Relaxed structures from a DFT study of one Mo atom on free-standing pristine graphene, at 2% biaxial tension

They can include metastable forms and reference structures, such as a clean host or a free molecule. Learned potentials proposed many of the starting structures, and made any amorphous part.

A slab (C72Mo, net moment 2 μB), relaxed in r2SCAN+rVV10:
73
Lattice="15.0231 0 0 -7.5115 13.0104 0 0 0 14" pbc="T T F"
C 1.264 0.731 6.171
C 3.763 0.732 6.216
C 6.263 0.722 6.224
C 8.757 0.722 6.224
C 11.258 0.732 6.217
C 13.758 0.729 6.177
C 5.01 1.45 6.221
C 7.51 1.444 6.225
C 10.01 1.45 6.222
C -0.001 1.46 6.176
C 2.529 1.461 6.211
C 12.491 1.461 6.215
C -0.001 2.922 6.214
C 2.514 2.894 6.215
C 5.009 2.893 6.222
C 7.51 2.895 6.225
C 10.011 2.893 6.223
C 12.506 2.894 6.219
C -1.249 3.626 6.218
C 1.247 3.626 6.216
C 3.76 3.616 6.221
C 6.262 3.617 6.225
C 8.758 3.617 6.225
C 11.26 3.616 6.223
C -1.252 5.065 6.222
C 1.249 5.066 6.221
C 3.756 5.064 6.224
C 6.261 5.058 6.225
C 8.759 5.058 6.226
C 11.264 5.064 6.225
C -2.508 5.786 6.225
C -0.001 5.786 6.223
C 2.506 5.787 6.224
C 5.005 5.783 6.225
C 7.51 5.778 6.225
C 10.015 5.783 6.226
C -2.506 7.228 6.226
C -0.001 7.233 6.225
C 2.504 7.228 6.225
C 5.003 7.224 6.224
C 7.51 7.225 6.223
C 10.017 7.224 6.225
C -3.755 7.947 6.225
C 3.753 7.946 6.224
C 6.26 7.945 6.221
C 8.761 7.946 6.222
C -1.25 7.953 6.226
C 1.248 7.953 6.225
C -3.752 9.395 6.222
C -1.249 9.394 6.225
C 1.247 9.394 6.225
C 3.749 9.395 6.221
C 6.262 9.385 6.216
C 8.758 9.385 6.218
C -4.997 10.117 6.218
C -2.502 10.118 6.223
C -0.001 10.116 6.225
C 2.5 10.118 6.222
C 4.995 10.116 6.216
C 7.51 10.089 6.214
C -4.982 11.55 6.215
C 4.98 11.549 6.212
C -2.501 11.561 6.222
C -0.001 11.566 6.225
C 2.499 11.561 6.221
C 7.51 11.551 6.176
C -6.249 12.282 6.177
C -3.749 12.279 6.217
C -1.248 12.289 6.224
C 1.246 12.289 6.224
C 3.746 12.279 6.216
C 6.245 12.28 6.172
Mo -0.001 0.001 7.829

A slab (C72Mo, net moment 4 μB), relaxed in r2SCAN+rVV10:
73
Lattice="15.0231 0 0 -7.5115 13.0104 0 0 0 14" pbc="T T F"
C 3.755 0.724 5.746
C 6.258 0.723 5.738
C 8.76 0.723 5.737
C 11.263 0.724 5.745
C 2.504 1.448 5.747
C 5.007 1.446 5.741
C 7.509 1.446 5.736
C 10.011 1.446 5.74
C 12.514 1.448 5.747
C -0.003 2.892 5.746
C 2.503 2.893 5.742
C 5.006 2.891 5.738
C 7.509 2.891 5.736
C 10.012 2.891 5.738
C 12.516 2.893 5.742
C -1.256 3.615 5.742
C 1.25 3.615 5.741
C 3.754 3.615 5.738
C 6.257 3.614 5.736
C 8.761 3.614 5.736
C 11.264 3.615 5.739
C -1.254 5.06 5.737
C 1.25 5.059 5.736
C 3.753 5.059 5.736
C 6.257 5.059 5.737
C 8.761 5.059 5.738
C 11.265 5.059 5.737
C -2.507 5.782 5.737
C -0.003 5.783 5.735
C 2.501 5.782 5.735
C 5.005 5.781 5.737
C 7.509 5.781 5.739
C 10.013 5.781 5.738
C -2.506 7.228 5.737
C -0.002 7.228 5.734
C 2.501 7.228 5.735
C 5.004 7.226 5.739
C 7.509 7.225 5.744
C 10.014 7.226 5.741
C -3.758 7.949 5.741
C 3.753 7.949 5.739
C 6.256 7.947 5.745
C 8.762 7.947 5.746
C -1.254 7.95 5.736
C 1.249 7.95 5.734
C -3.758 9.396 5.746
C -1.254 9.396 5.737
C 1.25 9.396 5.735
C 3.753 9.396 5.743
C -2.505 10.119 5.741
C -0.003 10.119 5.735
C 2.5 10.119 5.739
C -2.504 11.564 5.742
C -0.002 11.565 5.736
C 2.499 11.565 5.74
C -3.755 12.289 5.747
C -1.254 12.288 5.738
C 1.248 12.288 5.737
C 3.75 12.289 5.745
C 1.253 0.728 5.755
C 13.765 0.727 5.755
C -0.003 1.45 5.754
C 6.255 9.391 5.753
C 8.763 9.39 5.754
C -5.007 10.117 5.754
C 5.002 10.117 5.752
C 7.509 10.107 5.77
C -5.004 11.565 5.755
C 5 11.565 5.754
C 7.509 11.564 5.813
C -6.252 12.294 5.773
C 6.246 12.293 5.771
Mo 7.585 11.587 8.266

A slab (C72Mo, net moment 4 μB), relaxed in r2SCAN+rVV10:
73
Lattice="15.0231 0 0 -7.5115 13.0104 0 0 0 14" pbc="T T F"
C 3.752 0.729 5.746
C 6.252 0.728 5.74
C 8.753 0.728 5.74
C 11.255 0.728 5.74
C 13.755 0.729 5.746
C 5.001 1.452 5.741
C 7.502 1.451 5.74
C 10.004 1.451 5.74
C 12.505 1.452 5.741
C -0.014 2.901 5.746
C 2.498 2.901 5.746
C 5 2.898 5.742
C 7.502 2.897 5.741
C 10.005 2.897 5.74
C 12.507 2.897 5.742
C -1.265 3.622 5.741
C 1.242 3.623 5.746
C 3.748 3.622 5.742
C 6.251 3.62 5.741
C 8.753 3.619 5.74
C 11.255 3.62 5.74
C -1.263 5.067 5.74
C 1.242 5.065 5.743
C 3.747 5.067 5.74
C 6.25 5.065 5.741
C 8.753 5.065 5.74
C 11.257 5.065 5.74
C -2.515 5.788 5.74
C -0.011 5.789 5.741
C 2.494 5.789 5.741
C 4.998 5.788 5.74
C 7.502 5.787 5.741
C 10.005 5.787 5.74
C -2.514 7.233 5.74
C -0.01 7.233 5.74
C 2.494 7.233 5.74
C 4.997 7.233 5.74
C 7.501 7.232 5.741
C 10.005 7.232 5.74
C -3.766 7.955 5.74
C -1.263 7.956 5.74
C 1.242 7.956 5.741
C 3.746 7.956 5.74
C 6.249 7.955 5.74
C 8.753 7.954 5.741
C -3.765 9.399 5.74
C -1.262 9.401 5.741
C 1.242 9.401 5.741
C 3.746 9.401 5.74
C 6.248 9.399 5.74
C 8.753 9.399 5.742
C -5.017 10.121 5.741
C -2.514 10.123 5.741
C -0.01 10.124 5.741
C 2.493 10.124 5.741
C 4.997 10.123 5.741
C 7.501 10.12 5.742
C -5.015 11.564 5.745
C -2.514 11.57 5.743
C -0.01 11.57 5.741
C 2.494 11.57 5.74
C 4.997 11.57 5.743
C 7.499 11.564 5.746
C -3.762 12.291 5.746
C -1.261 12.293 5.741
C 1.242 12.293 5.74
C 3.744 12.293 5.741
C 6.246 12.291 5.746
C 1.242 0.728 5.803
C -0.021 1.457 5.761
C 2.504 1.457 5.761
C -6.27 12.28 5.76
Mo 1.264 0.726 8.26

A slab (C72Mo, net moment 4 μB), relaxed in r2SCAN+rVV10:
73
Lattice="15.0231 0 0 -7.5115 13.0104 0 0 0 14" pbc="T T F"
C 3.741 0.735 5.746
C 6.243 0.732 5.74
C 8.745 0.732 5.74
C 11.247 0.732 5.74
C 13.749 0.735 5.746
C -0.021 1.461 5.745
C 2.488 1.461 5.745
C 4.99 1.456 5.742
C 7.493 1.456 5.74
C 9.997 1.456 5.74
C 12.5 1.456 5.742
C -0.019 2.905 5.741
C 2.486 2.905 5.741
C 4.99 2.902 5.741
C 7.493 2.901 5.74
C 9.997 2.901 5.74
C 12.5 2.902 5.74
C -1.272 3.626 5.74
C 1.233 3.626 5.742
C 3.738 3.626 5.74
C 6.241 3.624 5.74
C 8.745 3.624 5.74
C 11.249 3.624 5.74
C -1.271 5.07 5.74
C 1.234 5.071 5.741
C 3.738 5.07 5.74
C 6.241 5.07 5.74
C 8.745 5.069 5.74
C 11.249 5.069 5.74
C -2.522 5.792 5.74
C -0.019 5.793 5.74
C 2.485 5.793 5.74
C 4.989 5.792 5.74
C 7.493 5.792 5.74
C 9.997 5.792 5.74
C -2.521 7.237 5.74
C -0.018 7.238 5.74
C 2.485 7.238 5.74
C 4.989 7.237 5.739
C 7.492 7.237 5.74
C 9.998 7.237 5.74
C -3.773 7.959 5.74
C -1.27 7.96 5.74
C 1.233 7.961 5.74
C 3.737 7.96 5.74
C 6.24 7.959 5.739
C 8.745 7.96 5.742
C -3.771 9.404 5.741
C -1.269 9.405 5.741
C 1.234 9.406 5.74
C 3.736 9.405 5.74
C 6.238 9.404 5.74
C 8.745 9.402 5.745
C -5.023 10.124 5.745
C -2.52 10.128 5.742
C -0.018 10.129 5.74
C 2.485 10.129 5.74
C 4.987 10.128 5.741
C 7.489 10.124 5.745
C -2.519 11.573 5.741
C -0.017 11.574 5.74
C 2.485 11.574 5.739
C 4.986 11.573 5.74
C -3.768 12.297 5.745
C -1.268 12.298 5.74
C 1.233 12.298 5.739
C 3.735 12.298 5.739
C 6.235 12.297 5.745
C 1.234 0.745 5.76
C -5.015 11.568 5.76
C 7.482 11.568 5.759
C -6.278 12.297 5.801
Mo -6.28 12.306 8.261

A slab (C72Mo, net moment 2 μB), relaxed in r2SCAN+rVV10:
73
Lattice="15.0231 0 0 -7.5115 13.0104 0 0 0 14" pbc="T T F"
C 8.212 11.382 5.637
C 7.748 10.464 6.401
Mo -7.004 12.278 7.457
C 7.562 10.03 7.733
C 8.832 9.336 8.118
C 6.239 9.409 8.104
C -5.069 11.555 8.099
C 7.516 7.239 8.224
C 8.792 7.932 8.228
C 6.254 7.981 8.214
C -4.997 10.103 8.185
C 5.022 10.149 8.215
C -3.821 12.309 8.216
C 3.739 0.76 8.263
C 6.241 0.757 8.288
C 8.751 0.761 8.304
C 11.255 0.77 8.318
C 13.738 0.796 8.346
C 1.28 0.887 8.325
C 0.001 1.543 8.32
C 2.515 1.539 8.324
C 4.99 1.477 8.288
C 7.496 1.481 8.299
C 10.001 1.485 8.312
C 12.497 1.511 8.31
C 5 2.933 8.31
C 7.502 2.923 8.304
C 10.006 2.928 8.315
C 12.509 2.95 8.31
C -0.008 2.977 8.301
C 2.513 2.975 8.342
C 6.249 3.649 8.306
C 8.756 3.645 8.31
C -1.263 3.678 8.313
C 1.254 3.685 8.324
C 3.761 3.679 8.324
C 11.259 3.654 8.32
C -1.254 5.113 8.325
C 1.254 5.123 8.321
C 3.758 5.115 8.315
C 6.251 5.093 8.298
C 8.765 5.085 8.305
C 11.27 5.089 8.326
C -2.502 5.82 8.328
C 0 5.838 8.321
C 2.504 5.839 8.316
C 5.009 5.825 8.303
C 7.509 5.813 8.279
C 10.02 5.796 8.319
C 10.037 7.229 8.303
C -2.494 7.26 8.321
C 0.002 7.276 8.318
C 2.502 7.279 8.306
C 5.005 7.269 8.284
C -3.745 7.967 8.304
C -1.251 7.991 8.317
C 1.254 7.997 8.31
C 3.757 7.997 8.285
C -3.742 9.404 8.276
C -1.255 9.437 8.305
C 1.252 9.443 8.306
C 3.759 9.437 8.274
C -2.509 10.147 8.285
C -0.005 10.162 8.305
C 2.503 10.161 8.299
C -2.541 11.598 8.269
C -0.019 11.602 8.298
C 2.492 11.608 8.3
C 5.006 11.619 8.3
C -1.282 12.321 8.289
C 1.238 12.325 8.299
C 3.745 12.332 8.314
C 6.208 12.371 8.363

A slab (C72), relaxed in r2SCAN+rVV10:
72
Lattice="15.0231 0 0 -7.5115 13.0104 0 0 0 14" pbc="T T F"
C 1.249 0.723 13.983
C 3.753 0.723 13.987
C 6.257 0.723 13.991
C 8.761 0.723 13.991
C 11.265 0.723 13.988
C 13.769 0.723 13.983
C -0.003 1.445 13.984
C 2.501 1.446 13.986
C 5.005 1.446 13.99
C 7.509 1.446 13.992
C 10.013 1.446 13.99
C 12.517 1.446 13.986
C -0.002 2.891 13.987
C 2.501 2.891 13.988
C 5.005 2.891 13.991
C 7.509 2.891 13.992
C 10.013 2.891 13.991
C 12.517 2.891 13.989
C -1.255 3.614 13.989
C 1.249 3.614 13.989
C 3.753 3.614 13.99
C 6.257 3.614 13.991
C 8.761 3.614 13.992
C 11.265 3.614 13.991
C -1.254 5.059 13.991
C 1.25 5.059 13.991
C 3.753 5.059 13.991
C 6.257 5.059 13.991
C 8.761 5.059 13.991
C 11.265 5.059 13.991
C -2.507 5.782 13.991
C -0.003 5.782 13.992
C 2.501 5.782 13.991
C 5.005 5.782 13.99
C 7.509 5.782 13.989
C 10.013 5.782 13.99
C -2.506 7.228 13.991
C -0.002 7.228 13.992
C 2.501 7.228 13.991
C 5.005 7.228 13.988
C 7.509 7.228 13.987
C 10.013 7.228 13.988
C -3.758 7.951 13.989
C -1.255 7.951 13.992
C 1.249 7.951 13.992
C 3.753 7.951 13.989
C 6.257 7.951 13.986
C 8.761 7.951 13.986
C -3.758 9.396 13.987
C -1.254 9.396 13.991
C 1.25 9.396 13.991
C 3.753 9.396 13.987
C 6.257 9.396 13.982
C 8.761 9.396 13.982
C -5.01 10.119 13.983
C -2.506 10.119 13.989
C -0.003 10.119 13.992
C 2.501 10.119 13.989
C 5.005 10.119 13.984
C 7.509 10.119 13.98
C -5.01 11.565 13.982
C -2.506 11.565 13.989
C -0.002 11.565 13.991
C 2.502 11.565 13.989
C 5.005 11.565 13.983
C 7.509 11.565 13.979
C -6.262 12.288 13.98
C -3.758 12.287 13.986
C -1.255 12.287 13.991
C 1.249 12.287 13.991
C 3.753 12.287 13.986
C 6.257 12.287 13.981
